Relaxed structures from a DFT study of the etch step (*Ge)2GeCl2 + H(g) → (*Ge)GeHCl2 + *Ge• (H• breaking the Ge-Ge back bond; once the site has reacted with 1 Cl2) on Si0.5Ge0.5(100)-(2×1), with one Cl on each dimer atom

They can include metastable forms and reference structures, such as a clean host or a free molecule. Learned potentials proposed many of the starting structures, and made any amorphous part.

A slab (Cl10Ge28H17Si28, net moment 1 μB), relaxed in r2SCAN+rVV10 with the first 32 atoms held:
83
Lattice="11.0667 0 0 0 11.0667 0 0 0 25" pbc="T T F"
H 3.596 0.844 6.008
H 9.13 0.837 6.005
H 4.705 1.918 6.013
H 10.255 1.961 6.027
H 0.814 3.578 6.035
H 6.37 3.603 6.013
H 1.926 4.693 6.019
H 7.489 4.716 6.039
H 9.122 6.337 6.039
H 3.593 6.367 6
H 4.722 7.495 6.027
H 10.248 7.492 6.04
H 0.82 9.111 6.042
H 6.348 9.117 6.04
H 1.931 10.231 6.012
H 7.464 10.232 6.009
Ge 2.767 0 6.954
Ge 8.3 0 6.954
Si 0 2.767 6.954
Ge 5.533 2.767 6.954
Ge 2.767 5.533 6.954
Si 8.3 5.533 6.954
Si 0 8.3 6.954
Si 5.533 8.3 6.954
Si 1.383 1.383 8.337
Ge 6.917 1.383 8.337
Si 4.15 4.15 8.337
Ge 9.683 4.15 8.337
Si 1.383 6.917 8.337
Si 6.917 6.917 8.337
Ge 4.15 9.683 8.337
Ge 9.683 9.683 8.337
Si 5.538 0.004 9.712
Si 2.763 2.79 9.686
Si 0.05 5.51 9.696
Ge 5.529 5.524 9.715
Ge 2.744 8.284 9.733
Si 8.26 8.303 9.671
Ge 11.051 0.049 9.752
Ge 8.332 2.737 9.781
Ge 9.663 6.902 10.98
Si 1.383 9.711 11.045
Ge 4.169 1.401 11.079
Si 1.379 4.109 11.098
Si 6.941 4.162 11.059
Ge 6.9 9.683 11.115
Si 9.704 1.396 11.228
Ge 4.146 6.907 11.195
Si 8.257 5.549 12.353
Ge 11.056 8.319 12.363
Si 2.726 11.065 12.379
Si 0.042 2.775 12.543
Ge 5.625 2.822 12.506
Ge 2.72 5.464 12.586
Si 5.513 8.342 12.552
Ge 8.315 11.04 12.618
Si 6.956 6.926 13.746
Ge 9.644 4.231 13.778
Si 4.022 9.705 13.793
Si 1.399 1.301 13.851
Ge 1.259 6.918 13.909
Si 9.766 9.622 13.893
Ge 4.202 4.103 13.989
Ge 6.849 1.33 14.059
Si 4.918 0.332 15.086
Ge 3.252 2.152 15.14
Si 5.718 5.539 15.145
Si 10.493 6.009 15.12
Ge 8.791 7.771 15.058
Ge 2.194 8.828 15.089
Si 0.484 10.567 15.086
Ge 8.131 1.366 16.178
Cl 9.981 2.523 16.172
Cl 7.129 4.523 16.239
H 8.56 10.967 16.306
Cl 4.673 6.662 16.476
Cl 5.26 10.636 16.961
Cl 10.986 5.612 17.066
Cl 8.185 8.241 17.086
Cl 0.133 10.813 17.093
Cl 2.726 2.625 17.182
Cl 2.411 8.526 17.226
Cl 7.332 1.894 18.096

A slab (Cl10Ge28H17Si28, net moment 1 μB), relaxed in r2SCAN+rVV10 with the first 32 atoms held:
83
Lattice="11.0667 0 0 0 11.0667 0 0 0 25" pbc="T T F"
H 3.596 0.844 6.008
H 9.13 0.837 6.005
H 4.705 1.918 6.013
H 10.255 1.961 6.027
H 0.814 3.578 6.035
H 6.37 3.603 6.013
H 1.926 4.693 6.019
H 7.489 4.716 6.039
H 9.122 6.337 6.039
H 3.593 6.367 6
H 4.722 7.495 6.027
H 10.248 7.492 6.04
H 0.82 9.111 6.042
H 6.348 9.117 6.04
H 1.931 10.231 6.012
H 7.464 10.232 6.009
Ge 2.767 0 6.954
Ge 8.3 0 6.954
Si 0 2.767 6.954
Ge 5.533 2.767 6.954
Ge 2.767 5.533 6.954
Si 8.3 5.533 6.954
Si 0 8.3 6.954
Si 5.533 8.3 6.954
Si 1.383 1.383 8.337
Ge 6.917 1.383 8.337
Si 4.15 4.15 8.337
Ge 9.683 4.15 8.337
Si 1.383 6.917 8.337
Si 6.917 6.917 8.337
Ge 4.15 9.683 8.337
Ge 9.683 9.683 8.337
Si 5.526 0.011 9.691
Si 2.727 2.805 9.697
Si 0.057 5.502 9.707
Ge 5.525 5.535 9.717
Ge 2.757 8.279 9.724
Si 8.265 8.28 9.676
Ge 11.056 0.054 9.76
Ge 8.327 2.76 9.773
Ge 4.136 1.394 11.048
Ge 9.653 6.857 11.003
Si 1.408 9.703 11.033
Si 6.928 4.162 11.068
Ge 6.877 9.673 11.067
Si 9.705 1.437 11.216
Si 1.375 4.131 11.171
Ge 4.147 6.91 11.209
Ge 0.07 8.239 12.311
Si 2.731 0.001 12.384
Ge 5.621 2.755 12.437
Si 8.216 5.547 12.416
Si 5.489 8.385 12.546
Ge 8.349 10.997 12.49
Si 11.047 2.81 12.619
Ge 2.818 5.433 12.661
Si 9.853 9.621 13.716
Si 1.44 1.359 13.835
Si 6.967 7.037 13.757
Si 4.029 9.744 13.843
Ge 1.29 6.888 13.937
Ge 9.495 4.217 13.968
Ge 4.412 4.083 14.073
Ge 7.255 0.602 14.551
Ge 8.847 7.903 15.015
Si 0.456 10.633 14.988
Ge 3.315 2.177 15.144
Ge 2.14 8.877 15.085
Si 4.95 0.338 15.21
Si 10.474 6.07 15.174
Si 5.781 5.726 15.264
Ge 8.153 2.657 15.481
H 7.846 10.634 15.539
Cl 4.335 6.708 16.312
Cl 6.264 2.732 16.719
Cl 7.287 5.525 16.681
Cl 10.979 10.95 16.925
Cl 8.363 8.585 17.018
Cl 9.539 2.677 17.124
Cl 10.986 5.784 17.13
Cl 5.055 10.65 17.118
Cl 2.67 2.626 17.159
Cl 2.236 8.65 17.245

A slab (Cl10Ge28H17Si28, net moment 1 μB), relaxed in r2SCAN+rVV10 with the first 32 atoms held:
83
Lattice="11.0667 0 0 0 11.0667 0 0 0 27.5" pbc="T T F"
H 3.596 0.844 6.008
H 9.13 0.837 6.005
H 4.705 1.918 6.013
H 10.255 1.961 6.027
H 0.814 3.578 6.035
H 6.37 3.603 6.013
H 1.926 4.693 6.019
H 7.489 4.716 6.039
H 9.122 6.337 6.039
H 3.593 6.367 6
H 4.722 7.495 6.027
H 10.248 7.492 6.04
H 0.82 9.111 6.042
H 6.348 9.117 6.04
H 1.931 10.231 6.012
H 7.464 10.232 6.009
Ge 2.767 0 6.954
Ge 8.3 0 6.954
Si 0 2.767 6.954
Ge 5.533 2.767 6.954
Ge 2.767 5.533 6.954
Si 8.3 5.533 6.954
Si 0 8.3 6.954
Si 5.533 8.3 6.954
Si 1.383 1.383 8.337
Ge 6.917 1.383 8.337
Si 4.15 4.15 8.337
Ge 9.683 4.15 8.337
Si 1.383 6.917 8.337
Si 6.917 6.917 8.337
Ge 4.15 9.683 8.337
Ge 9.683 9.683 8.337
Si 2.723 2.803 9.659
Si 0.028 5.519 9.699
Ge 5.546 5.54 9.714
Ge 2.749 8.29 9.733
Si 8.273 8.262 9.7
Si 5.548 11.048 9.708
Ge 11.063 0.063 9.752
Ge 8.336 2.742 9.782
Ge 4.11 1.383 10.984
Si 1.392 9.722 11.044
Si 1.348 4.127 11.085
Si 6.937 4.16 11.06
Ge 9.647 6.844 11.073
Ge 6.919 9.655 11.129
Si 9.717 1.409 11.229
Ge 4.177 6.939 11.193
Ge 5.529 2.802 12.357
Ge 11.036 8.374 12.361
Si 2.772 11.055 12.377
Si 8.244 5.449 12.497
Ge 2.696 5.514 12.511
Si 0.054 2.782 12.575
Si 5.558 8.321 12.618
Ge 8.321 11.061 12.594
Si 1.444 1.303 13.827
Ge 4.14 4.117 13.842
Ge 1.356 7.046 13.842
Si 4.143 9.798 13.844
Ge 6.852 1.456 13.87
Si 6.972 6.864 13.872
Si 9.763 9.669 13.92
Ge 9.732 4.208 14
Si 5.046 0.496 15.098
Ge 3.284 2.204 15.09
Si 5.607 5.434 15.142
Si 10.666 6.144 15.104
Ge 8.836 7.795 15.105
Ge 2.289 8.924 15.089
Si 0.519 10.6 15.082
Ge 9.706 2.896 16.122
Cl 8.531 1.049 16.176
H 0.11 2.474 16.2
Cl 6.634 4.057 16.269
Cl 4.571 6.575 16.467
Cl 0.334 5.841 16.995
Cl 5.442 11.008 17.03
Cl 2.788 2.767 17.124
Cl 8.273 8.257 17.143
Cl 0.291 10.978 17.088
Cl 2.568 8.699 17.227
Cl 9.242 3.636 18.081

A slab (Cl10Ge28H17Si28, net moment 1 μB), relaxed in r2SCAN+rVV10 with the first 32 atoms held:
83
Lattice="11.0667 0 0 0 11.0667 0 0 0 27.5" pbc="T T F"
H 3.596 0.844 6.008
H 9.13 0.837 6.005
H 4.705 1.918 6.013
H 10.255 1.961 6.027
H 0.814 3.578 6.035
H 6.37 3.603 6.013
H 1.926 4.693 6.019
H 7.489 4.716 6.039
H 9.122 6.337 6.039
H 3.593 6.367 6
H 4.722 7.495 6.027
H 10.248 7.492 6.04
H 0.82 9.111 6.042
H 6.348 9.117 6.04
H 1.931 10.231 6.012
H 7.464 10.232 6.009
Ge 2.767 0 6.954
Ge 8.3 0 6.954
Si 0 2.767 6.954
Ge 5.533 2.767 6.954
Ge 2.767 5.533 6.954
Si 8.3 5.533 6.954
Si 0 8.3 6.954
Si 5.533 8.3 6.954
Si 1.383 1.383 8.337
Ge 6.917 1.383 8.337
Si 4.15 4.15 8.337
Ge 9.683 4.15 8.337
Si 1.383 6.917 8.337
Si 6.917 6.917 8.337
Ge 4.15 9.683 8.337
Ge 9.683 9.683 8.337
Si 5.538 0.004 9.712
Si 2.763 2.79 9.686
Si 0.05 5.51 9.696
Ge 5.529 5.524 9.715
Ge 2.744 8.284 9.733
Si 8.26 8.303 9.671
Ge 11.051 0.049 9.752
Ge 8.332 2.737 9.781
Ge 9.663 6.903 10.979
Si 1.383 9.711 11.044
Ge 4.169 1.401 11.078
Si 1.378 4.109 11.098
Si 6.941 4.163 11.059
Ge 6.9 9.683 11.115
Si 9.704 1.397 11.228
Ge 4.146 6.907 11.195
Si 8.259 5.549 12.353
Ge 11.056 8.319 12.363
Si 2.726 11.065 12.379
Si 0.041 2.775 12.543
Ge 5.625 2.823 12.505
Ge 2.719 5.465 12.586
Si 5.513 8.341 12.552
Ge 8.315 11.04 12.617
Si 6.956 6.926 13.745
Ge 9.642 4.229 13.78
Si 4.021 9.704 13.793
Si 1.399 1.301 13.851
Ge 1.258 6.917 13.909
Si 9.766 9.622 13.892
Ge 4.201 4.103 13.988
Ge 6.847 1.33 14.058
Si 4.918 0.332 15.085
Ge 3.252 2.152 15.139
Si 5.717 5.539 15.144
Si 10.492 6.009 15.12
Ge 8.791 7.771 15.058
Ge 2.193 8.828 15.089
Si 0.483 10.568 15.085
Ge 8.131 1.367 16.176
Cl 9.979 2.527 16.164
Cl 7.127 4.523 16.24
H 8.561 10.969 16.304
Cl 4.673 6.665 16.475
Cl 5.26 10.637 16.961
Cl 10.986 5.615 17.066
Cl 8.184 8.241 17.086
Cl 0.133 10.815 17.092
Cl 2.725 2.626 17.182
Cl 2.41 8.528 17.226
Cl 7.336 1.895 18.097

A slab (Cl10Ge28H17Si28, net moment 1 μB), relaxed in r2SCAN+rVV10 with the first 32 atoms held:
83
Lattice="11.0667 0 0 0 11.0667 0 0 0 27.5" pbc="T T F"
H 3.596 0.844 6.008
H 9.13 0.837 6.005
H 4.705 1.918 6.013
H 10.255 1.961 6.027
H 0.814 3.578 6.035
H 6.37 3.603 6.013
H 1.926 4.693 6.019
H 7.489 4.716 6.039
H 9.122 6.337 6.039
H 3.593 6.367 6
H 4.722 7.495 6.027
H 10.248 7.492 6.04
H 0.82 9.111 6.042
H 6.348 9.117 6.04
H 1.931 10.231 6.012
H 7.464 10.232 6.009
Ge 2.767 0 6.954
Ge 8.3 0 6.954
Si 0 2.767 6.954
Ge 5.533 2.767 6.954
Ge 2.767 5.533 6.954
Si 8.3 5.533 6.954
Si 0 8.3 6.954
Si 5.533 8.3 6.954
Si 1.383 1.383 8.337
Ge 6.917 1.383 8.337
Si 4.15 4.15 8.337
Ge 9.683 4.15 8.337
Si 1.383 6.917 8.337
Si 6.917 6.917 8.337
Ge 4.15 9.683 8.337
Ge 9.683 9.683 8.337
Si 5.546 0.004 9.706
Si 2.761 2.79 9.68
Si 0.042 5.523 9.693
Ge 5.53 5.527 9.713
Ge 2.739 8.287 9.735
Si 8.256 8.307 9.684
Ge 11.055 0.038 9.755
Ge 8.335 2.726 9.78
Si 6.939 4.151 11.045
Ge 9.663 6.91 10.998
Ge 4.174 1.399 11.056
Si 1.381 4.13 11.077
Si 1.375 9.699 11.065
Ge 6.91 9.71 11.134
Si 9.689 1.363 11.229
Ge 4.16 6.929 11.19
Si 8.257 5.522 12.35
Ge 11.019 8.344 12.411
Si 2.758 11.053 12.362
Si 0.045 2.756 12.485
Ge 5.625 2.807 12.483
Ge 2.721 5.492 12.561
Si 5.522 8.367 12.56
Ge 8.315 11.038 12.695
Ge 9.655 4.179 13.741
Si 6.977 6.939 13.728
Si 1.425 1.322 13.772
Si 4.029 9.717 13.833
Ge 4.2 4.118 13.927
Ge 1.261 6.92 13.904
Si 9.745 9.617 14.019
Ge 6.808 1.357 14.099
Si 4.863 0.379 15.14
Ge 3.233 2.213 15.1
Si 5.678 5.585 15.083
Si 10.53 5.911 15.097
Ge 8.829 7.662 15.11
Ge 2.158 8.85 15.1
Si 0.512 10.655 15.061
Ge 8.029 1.791 16.211
H 9.402 2.47 16.222
Cl 7.146 4.635 16.179
Cl 4.615 6.699 16.416
Cl 8.317 10.72 16.505
Cl 0.391 0.272 16.993
Cl 10.996 5.317 17
Cl 2.799 2.841 17.123
Cl 4.973 10.79 17.075
Cl 8.251 7.739 17.2
Cl 2.227 8.495 17.242
Cl 7.091 2.205 18.107
